Relaxed point defects in C6Si8O7 (P-31m)

Each is one defect in a periodic cell, named by the atoms that it adds and removes. Nearby atoms may have rearranged, and its site needn't be the most stable one. Unless it was free, the lattice is the bulk crystal's, which may come from another functional.

O in place of one C atom (C23O29Si32, charge -2), loosely relaxed in r2SCAN:
84
Lattice="0 0 10.5434 10.6463 0 0 5.3231 9.22 0" pbc="T T T"
C 2.772 4.722 0.746
C 5.245 0.036 0.768
C 10.607 0.026 0.803
C 7.9 1.503 0.782
C 2.552 1.668 0.823
C 5.347 3.103 0.833
C 8.128 4.587 0.765
C 5.41 6.148 0.775
C 10.668 6.195 0.797
C 7.973 7.742 0.835
C 13.319 7.722 0.843
Si 6.998 0.006 1.416
Si 4.372 1.596 1.434
Si 7.172 3.12 1.425
Si 4.48 4.656 1.413
Si 7.189 6.127 1.406
Si 12.451 6.163 1.414
Si 4.491 7.638 1.42
Si 9.751 7.706 1.423
Si 1.704 0.087 1.45
Si 12.311 3.373 1.474
Si 10.029 4.443 1.547
Si 9.533 1.318 1.64
O 9.99 2.784 1.988
O 7.192 5.977 3.047
O 6.773 0.02 3.058
O 1.438 0.055 3.092
O 4.494 1.363 3.075
O 2.062 3.318 3.125
O 7.326 3.339 3.064
O 4.295 4.676 3.055
O 9.569 4.911 3.127
O 12.609 5.971 3.059
O 4.743 7.533 3.054
O 9.819 7.928 3.07
O 9.46 0.736 3.186
Si 8.049 4.71 3.643
Si 5.251 0.032 3.657
Si 2.773 4.669 3.664
Si 5.276 8.929 3.705
O 7.934 4.703 5.239
O 5.269 0.03 5.254
O 2.805 4.721 5.257
O 5.346 8.937 5.287
Si 5.289 0.023 6.849
Si 7.928 4.638 6.827
Si 2.729 4.696 6.845
Si 5.352 9.095 6.866
O 3.763 0.003 7.448
O 0.858 1.165 7.396
O 6.037 1.357 7.435
O 3.434 3.331 7.44
O 8.588 3.254 7.37
O 6.405 4.669 7.438
O 11.849 4.775 7.397
O 8.743 5.931 7.443
O 3.523 6.001 7.444
O 11.412 7.939 7.44
O 14.464 9.18 7.45
O 6.088 7.78 7.487
Si 11.488 1.548 9.036
Si 8.89 3.083 9.013
Si 11.532 4.581 9.041
Si 3.543 0.012 9.095
Si 8.892 0.001 9.09
Si 6.189 1.526 9.08
Si 3.52 3.108 9.086
Si 6.241 4.612 9.084
Si 3.547 6.133 9.092
Si 8.872 6.112 9.089
Si 6.197 7.684 9.125
Si 11.511 7.698 9.084
C 10.632 3.07 9.396
C 5.304 0.007 9.739
C 7.97 1.532 9.664
C 2.632 1.555 9.693
C 5.32 3.078 9.694
C 8.006 4.597 9.732
C 13.305 4.624 9.728
C 5.331 6.132 9.69
C 10.655 6.148 9.678
C 7.983 7.684 9.705
C 13.305 7.687 9.703
C 10.634 0.004 9.767

O in place of one C atom (C23O29Si32, charge -1, atomic moments summing to 0.5 μB), loosely relaxed in r2SCAN:
84
Lattice="0 0 10.5434 10.6463 0 0 5.3231 9.22 0" pbc="T T T"
C 2.702 4.62 0.748
C 10.647 0.086 0.796
C 2.737 1.495 0.797
C 7.974 1.542 0.826
C 5.333 3.073 0.82
C 7.968 4.619 0.777
C 10.652 6.077 0.831
C 5.327 6.177 0.788
C 7.988 7.688 0.841
C 13.317 7.675 0.825
C 10.675 9.181 0.771
Si 1.762 0.026 1.443
Si 4.482 1.499 1.427
Si 1.896 3.061 1.44
Si 7.11 3.104 1.438
Si 4.441 4.629 1.415
Si 12.448 6.097 1.428
Si 7.072 6.154 1.418
Si 4.458 7.707 1.424
Si 9.781 7.674 1.445
Si 12.412 9.205 1.436
Si 9.686 1.527 1.584
Si 9.65 4.647 1.572
O 10.208 3.097 1.722
O 1.508 0.012 3.082
O 4.584 1.323 3.071
O 2.063 3.249 3.093
O 7.247 3.337 3.075
O 4.267 4.659 3.054
O 12.564 5.901 3.065
O 7.007 5.989 3.059
O 4.609 7.744 3.063
O 9.886 7.896 3.08
O 12.187 9.2 3.076
O 9.712 1.093 3.173
O 9.365 4.987 3.161
Si 2.75 4.615 3.666
Si 7.844 4.742 3.697
Si 5.312 9.078 3.697
Si 10.659 9.214 3.672
O 2.779 4.664 5.25
O 7.789 4.722 5.275
O 5.346 9.024 5.277
O 10.655 9.213 5.263
Si 2.72 4.673 6.839
Si 7.862 4.645 6.858
Si 5.363 9.129 6.862
Si 10.651 9.201 6.856
O 0.893 1.181 7.398
O 6.082 1.311 7.447
O 3.425 3.309 7.433
O 8.517 3.258 7.388
O 11.842 4.781 7.39
O 3.521 5.972 7.44
O 11.42 7.878 7.446
O 9.122 9.188 7.445
O 6.345 4.696 7.464
O 8.719 5.917 7.455
O 6.082 7.797 7.48
O 14.476 9.214 7.456
Si 11.507 1.559 9.032
Si 8.878 3.09 9.016
Si 11.532 4.568 9.023
Si 8.905 0.011 9.093
Si 6.204 1.515 9.085
Si 3.525 3.093 9.072
Si 6.211 4.622 9.101
Si 3.546 6.131 9.081
Si 8.859 6.111 9.094
Si 6.196 7.695 9.116
Si 11.52 7.683 9.088
Si 8.888 9.218 9.085
C 10.623 3.072 9.366
C 2.662 1.532 9.68
C 7.983 1.541 9.696
C 5.321 3.069 9.688
C 7.975 4.605 9.746
C 13.304 4.609 9.724
C 10.647 6.124 9.703
C 5.316 6.151 9.702
C 7.987 7.678 9.708
C 13.309 7.684 9.691
C 10.648 9.21 9.743
C 10.649 0.019 9.765
